Relaxed surfaces of HoCoSi (P4/nmm)

Miller indices refer to the conventional cell with roughly a = 3.9 Å, c = 6.7 Å. A slab's termination, or an adsorbate's site, needn't be the most stable one. Unless it was free, the lattice is the bulk crystal's, which may come from another functional.

A (001) slab (4 Co, 4 Ho and 4 Si atoms), relaxed in r2SCAN:
12
Lattice="3.8807 0 0 0 3.8807 0 0 0 26.4015" pbc="T T F"
Ho 0.97 0.97 7.727
Si 2.911 2.911 8.566
Co 2.911 0.97 9.815
Co 0.97 2.911 9.815
Si 0.97 0.97 11.095
Ho 2.911 2.911 11.953
Ho 0.97 0.97 14.448
Si 2.911 2.911 15.307
Co 2.911 0.97 16.587
Co 0.97 2.911 16.587
Si 0.97 0.97 17.836
Ho 2.911 2.911 18.674
